Relaxed crystal structures

LaP2O2N3 (P21/c), relaxed in r2SCAN:
{"group": "P2_1/c", "cell": {"a": 5.06, "b": 7.92, "c": 10.027, "beta": 92.58}, "sites": [["La", "4e", 0.0021, 0.1135, 0.3249], ["P", "4e", 0.4734, 0.2636, 0.0803], ["P", "4e", 0.5397, 0.4084, 0.3359], ["O", "4e", 0.2402, 0.3857, 0.0439], ["O", "4e", 0.2337, 0.4055, 0.3226], ["N", "4e", 0.6404, 0.2725, 0.4487], ["N", "4e", 0.6747, 0.3477, 0.196], ["N", "4e", 0.3417, 0.0955, 0.1423]]}

ScP2O2N3 (P21/c), relaxed in r2SCAN:
{"group": "P2_1/c", "cell": {"a": 4.616, "b": 7.536, "c": 9.758, "beta": 90.37}, "sites": [["Sc", "4e", 0.0027, 0.099, 0.332], ["P", "4e", 0.4703, 0.2758, 0.0724], ["P", "4e", 0.5477, 0.4169, 0.3275], ["O", "4e", 0.2201, 0.4041, 0.0323], ["O", "4e", 0.2145, 0.421, 0.3151], ["N", "4e", 0.6517, 0.2659, 0.4346], ["N", "4e", 0.6984, 0.3609, 0.1828], ["N", "4e", 0.3126, 0.1094, 0.1465]]}

LuP2O2N3 (P21/c), relaxed in r2SCAN:
{"group": "P2_1/c", "cell": {"a": 4.732, "b": 7.614, "c": 9.856, "beta": 91.5}, "sites": [["Lu", "4e", 0.003, 0.1093, 0.3288], ["P", "4e", 0.473, 0.2731, 0.0753], ["P", "4e", 0.547, 0.4139, 0.3312], ["O", "4e", 0.2296, 0.4016, 0.0355], ["O", "4e", 0.2205, 0.4135, 0.3176], ["N", "4e", 0.6506, 0.2683, 0.4408], ["N", "4e", 0.6954, 0.3547, 0.189], ["N", "4e", 0.3204, 0.1059, 0.1443]]}

HfSiPO2N3 (P21/c), relaxed in r2SCAN:
{"group": "P2_1/c", "cell": {"a": 4.605, "b": 7.542, "c": 9.901, "beta": 88.85}, "sites": [["Hf", "4e", 0.0171, 0.104, 0.3278], ["P", "4e", 0.4744, 0.2846, 0.0693], ["Si", "4e", 0.5321, 0.4175, 0.3275], ["O", "4e", 0.2076, 0.4058, 0.0309], ["O", "4e", 0.1801, 0.4161, 0.3089], ["N", "4e", 0.6447, 0.2499, 0.4274], ["N", "4e", 0.695, 0.3735, 0.1742], ["N", "4e", 0.3221, 0.1187, 0.1449]]}

ThSiPO2N3 (P21/c), relaxed in r2SCAN:
{"group": "P2_1/c", "cell": {"a": 4.897, "b": 7.905, "c": 10.162, "beta": 92.03}, "sites": [["Th", "4e", 0.0094, 0.1207, 0.3241], ["P", "4e", 0.4778, 0.2762, 0.0769], ["Si", "4e", 0.5341, 0.416, 0.3345], ["O", "4e", 0.2304, 0.4, 0.0398], ["O", "4e", 0.1998, 0.4121, 0.3151], ["N", "4e", 0.6323, 0.2598, 0.4415], ["N", "4e", 0.6857, 0.3613, 0.1874], ["N", "4e", 0.3378, 0.1127, 0.1419]]}

ThBPO3N2 (P21/c), relaxed in r2SCAN:
{"group": "P2_1/c", "cell": {"a": 4.84, "b": 7.608, "c": 9.744, "beta": 92.65}, "sites": [["Th", "4e", 1.0043, 0.1099, 0.3103], ["P", "4e", 0.4758, 0.2581, 0.0814], ["B", "4e", 0.5392, 0.4093, 0.3284], ["O", "4e", 0.2388, 0.39, 0.0355], ["O", "4e", 0.241, 0.3929, 0.3163], ["O", "4e", 0.6427, 0.2722, 0.4466], ["N", "4e", 0.6886, 0.3436, 0.1966], ["N", "4e", 0.3384, 0.0853, 0.1384]]}

BeThPO4N (P21/c), relaxed in r2SCAN:
{"group": "P2_1/c", "cell": {"a": 4.898, "b": 7.466, "c": 10.088, "beta": 92.19}, "sites": [["Th", "4e", 0.0015, 0.118, 0.314], ["P", "4e", 0.4855, 0.2769, 0.0795], ["Be", "4e", 0.526, 0.4093, 0.334], ["O", "4e", 0.2423, 0.4018, 0.0356], ["O", "4e", 0.2039, 0.4027, 0.3147], ["O", "4e", 0.6358, 0.2688, 0.4499], ["N", "4e", 0.6914, 0.35, 0.192], ["O", "4e", 0.3403, 0.1051, 0.1308]]}

CaTaSiO4N (C2/c), relaxed in r2SCAN:
{"group": "C2/c", "cell": {"a": 6.712, "b": 8.834, "c": 7.305, "beta": 114.04}, "sites": [["Ca", "4e", 0, 0.1711, 0.25], ["Ta", "4b", 0.5, 0, 0.5], ["Si", "4e", 0, 0.1799, 0.75], ["N", "4e", 0.5, 0.076, 0.75], ["O", "8f", 0.1798, 0.0651, 0.9069], ["O", "8f", 0.4006, 0.2141, 0.3772]]}

LuP2O2N3 (P21/c), relaxed in HSEsol:
{"group": "P2_1/c", "cell": {"a": 4.703, "b": 7.568, "c": 9.81, "beta": 91.47}, "sites": [["Lu", "4e", 0.0035, 0.1095, 0.3287], ["P", "4e", 0.4729, 0.2738, 0.0753], ["P", "4e", 0.5467, 0.4138, 0.331], ["O", "4e", 0.2291, 0.4023, 0.0357], ["O", "4e", 0.2201, 0.413, 0.317], ["N", "4e", 0.6497, 0.2677, 0.4404], ["N", "4e", 0.6957, 0.3552, 0.1889], ["N", "4e", 0.3213, 0.1061, 0.1443]]}

LuP2O2N3 (Pnma), relaxed in r2SCAN:
{"group": "Pnma", "cell": {"a": 11.346, "b": 7.294, "c": 4.573}, "sites": [["Lu", "4c", 0.4456, 0.75, 0.1586], ["P", "8d", 0.3225, 0.0444, 0.638], ["O", "8d", 0.4252, 0.9375, 0.7777], ["N", "4c", 0.3761, 0.25, 0.6235], ["N", "8d", 0.3007, -0.0445, 0.3185]]}

LuP2O2N3 (P21/c), relaxed in r2SCAN:
{"group": "P2_1/c", "cell": {"a": 7.309, "b": 4.579, "c": 11.439, "beta": 93.86}, "sites": [["Lu", "4e", 0.7691, 0.1668, 0.4433], ["P", "4e", 0.0547, 0.6401, 0.3217], ["P", "4e", 0.4656, 0.6533, 0.3226], ["O", "4e", 0.9579, 0.7747, 0.4257], ["O", "4e", 0.5896, 0.7907, 0.4209], ["N", "4e", 0.2649, 0.639, 0.3763], ["N", "4e", 0.9674, 0.3179, 0.301], ["N", "4e", 0.551, 0.3329, 0.3002]]}
